Relaxed structures: Fm-3m NbC(100) on P4/nmm ZrSiS(001)

5 cells of NbC(100) on 4 of ZrSiS(001), with [031] along [100]; the film is strained by +0.2% and +0.2% in the plane and +0.2% along its normal. The learned potential PET-MAD placed the film on the substrate, for up to three pairs of terminations. DFT then relaxed up to 6 Å on each side of the interface, with the rest of the substrate held and the rest of the film rigid, and the same atoms of each slab alone.

The interface (30 C, 30 Nb, 16 S, 16 Si and 16 Zr atoms), relaxed in r2SCAN+rVV10:
108
Lattice="7.0876 0 0 0 7.0876 0 0 0 43.2" pbc="T T F"
S 1.773 0.002 7.49
S 5.316 0.002 7.49
S 1.773 3.546 7.49
S 5.316 3.546 7.49
Zr 0.002 1.774 8.445
Zr 3.545 1.774 8.445
Zr 0.002 5.317 8.445
Zr 3.545 5.317 8.445
Si 3.542 0.001 10.606
Si 7.086 0.001 10.606
Si 1.772 1.772 10.607
Si 5.316 1.772 10.607
Si 3.542 3.545 10.606
Si 7.086 3.545 10.606
Si 1.772 5.316 10.607
Si 5.316 5.316 10.607
Zr 1.772 0 12.768
Zr 5.316 0 12.768
Zr 1.772 3.544 12.768
Zr 5.316 3.544 12.768
S 0 1.772 13.652
S 3.544 1.772 13.652
S 0 5.316 13.652
S 3.544 5.316 13.652
S 1.772 0 15.634
S 5.316 0 15.634
S 1.772 3.544 15.634
S 5.316 3.544 15.634
Zr 0 1.772 16.518
Zr 3.544 1.772 16.518
Zr 0 5.316 16.518
Zr 3.544 5.316 16.518
Si 3.542 0.005 18.707
Si 1.767 1.77 18.707
Si 5.311 1.773 18.709
Si 3.545 3.549 18.709
Si 7.087 3.539 18.709
Si 1.777 5.317 18.707
Si 5.32 5.315 18.709
Si 0.001 7.083 18.707
Zr 1.772 0 20.875
Zr 5.315 0 20.863
Zr 1.772 3.544 20.864
Zr 5.315 3.544 20.881
S 7.029 1.694 21.835
S 3.466 1.829 21.833
S 0.078 5.258 21.836
S 3.601 5.393 21.835
C 1.765 0.001 24.481
Nb 6.728 0.75 24.629
C 4.624 1.417 24.57
Nb 2.514 2.125 24.629
C 0.348 2.86 24.571
C 3.182 4.229 24.57
Nb 1.016 4.964 24.628
C 5.993 5.672 24.57
Nb 3.89 6.34 24.629
Nb 5.309 3.545 24.704
Nb 1.765 0.001 26.785
C 6.728 0.713 26.756
Nb 4.597 1.401 26.802
C 2.477 2.125 26.756
Nb 0.365 2.832 26.802
C 5.309 3.545 26.767
Nb 3.165 4.257 26.802
C 1.053 4.964 26.756
Nb 6.022 5.689 26.802
C 3.89 6.377 26.756
C 1.765 0.001 29.022
Nb 6.729 0.71 28.993
C 4.601 1.419 29.035
Nb 2.475 2.125 28.993
C 0.347 2.837 29.035
Nb 5.309 3.545 28.998
C 3.183 4.253 29.035
Nb 1.056 4.964 28.993
C 6.017 5.671 29.035
Nb 3.888 6.379 28.993
Nb 1.765 0.001 31.241
C 6.726 0.71 31.241
Nb 4.6 1.419 31.241
C 2.474 2.127 31.241
Nb 0.347 2.836 31.241
C 5.309 3.545 31.241
Nb 3.182 4.253 31.241
C 1.056 4.962 31.241
Nb 6.018 5.671 31.241
C 3.891 6.38 31.241
Nb 6.727 0.71 33.436
Nb 2.474 2.128 33.436
Nb 5.309 3.545 33.436
Nb 1.056 4.963 33.436
Nb 3.892 6.38 33.436
C 1.766 0.001 33.491
C 4.601 1.419 33.491
C 0.348 2.836 33.491
C 3.183 4.254 33.491
C 6.018 5.671 33.491
Nb 1.767 0.004 35.554
Nb 4.602 1.422 35.554
Nb 0.349 2.84 35.554
Nb 3.184 4.257 35.554
Nb 6.019 5.675 35.554
C 6.729 0.71 35.771
C 2.476 2.128 35.771
C 5.312 3.545 35.771
C 1.059 4.963 35.771
C 3.894 6.38 35.771

The strained slab of Fm-3m NbC(100) alone (30 C and 30 Nb atoms), relaxed in r2SCAN+rVV10:
60
Lattice="7.0876 0 0 0 7.0876 0 0 0 25.6" pbc="T T F"
C 1.764 0 7.198
C 4.599 1.417 7.198
C 0.346 2.835 7.198
C 3.181 4.253 7.198
C 6.016 5.67 7.198
Nb 6.725 0.71 7.366
Nb 2.472 2.127 7.366
Nb 5.308 3.545 7.365
Nb 1.055 4.962 7.366
Nb 3.89 6.38 7.366
C 6.725 0.709 9.43
C 2.472 2.127 9.43
C 5.308 3.544 9.43
C 1.055 4.962 9.43
C 3.89 6.379 9.43
Nb 1.763 0 9.505
Nb 4.598 1.417 9.505
Nb 0.346 2.836 9.505
Nb 3.181 4.252 9.505
Nb 6.016 5.67 9.505
C 1.764 0 11.72
Nb 6.723 0.708 11.671
C 4.599 1.417 11.72
Nb 2.474 2.127 11.671
C 0.346 2.836 11.72
Nb 5.308 3.546 11.671
C 3.181 4.252 11.72
Nb 1.054 4.962 11.671
C 6.016 5.67 11.72
Nb 3.891 6.379 11.671
Nb 1.764 0 13.929
C 6.726 0.709 13.929
Nb 4.599 1.418 13.929
C 2.473 2.127 13.929
Nb 0.347 2.835 13.929
C 5.308 3.544 13.929
Nb 3.182 4.253 13.929
C 1.055 4.962 13.929
Nb 6.017 5.67 13.929
C 3.89 6.379 13.929
Nb 6.726 0.71 16.124
Nb 2.473 2.127 16.124
Nb 5.308 3.545 16.124
Nb 1.056 4.962 16.124
Nb 3.891 6.38 16.124
C 1.765 0 16.178
C 4.6 1.418 16.178
C 0.347 2.835 16.178
C 3.182 4.253 16.178
C 6.018 5.67 16.178
Nb 1.766 0.004 18.242
Nb 4.601 1.421 18.242
Nb 0.348 2.839 18.242
Nb 3.183 4.256 18.242
Nb 6.018 5.674 18.242
C 6.728 0.71 18.459
C 2.476 2.127 18.459
C 5.311 3.545 18.459
C 1.058 4.962 18.459
C 3.893 6.38 18.459
